Relaxed structures: Pnma SrRuO3(010) on Pm-3m PrHg(100)

1 cell of SrRuO3(010) on 2 of PrHg(100), with [001] along [011]; the film is strained by −2.2% and −2.9% in the plane and +2.8% along its normal. The learned potential PET-MAD placed the film on the substrate, for up to three pairs of terminations. DFT then relaxed up to 6 Å on each side of the interface, with the rest of the substrate held and the rest of the film rigid, and the same atoms of each slab alone.

The strained slab of Pnma SrRuO3(010) alone (18 O, 6 Ru and 6 Sr atoms), relaxed in r2SCAN+rVV10:
30
Lattice="3.8251 3.8251 0 -3.8251 3.8251 0 0 0 24" pbc="T T F"
O -0.099 1.79 6.924
O -1.801 3.913 6.925
Ru -1.979 2.033 7.224
Ru 1.781 1.968 7.224
O 1.634 3.913 7.36
O -0.099 6.005 7.36
Sr -0.143 4.02 9.081
Sr 3.619 3.957 9.081
O 1.604 1.777 9.163
O -1.788 2.21 9.163
O 1.491 3.9 10.92
O -0.087 6.147 10.92
Ru 1.832 1.996 11.16
Ru 1.817 5.806 11.16
O -0.089 1.652 11.342
O -1.664 3.902 11.343
O 2.031 2.204 13.124
Sr -3.805 3.819 13.124
Sr -0.006 3.793 13.124
O 1.609 5.607 13.124
O -0.078 1.756 14.909
O -1.768 3.891 14.909
Ru 1.834 1.979 15.141
Ru 1.834 5.804 15.141
O 1.611 3.892 15.372
O -0.079 6.027 15.372
O 1.637 1.754 17.157
O -1.766 2.176 17.157
Sr -0.151 3.99 17.157
Sr 3.649 3.964 17.157
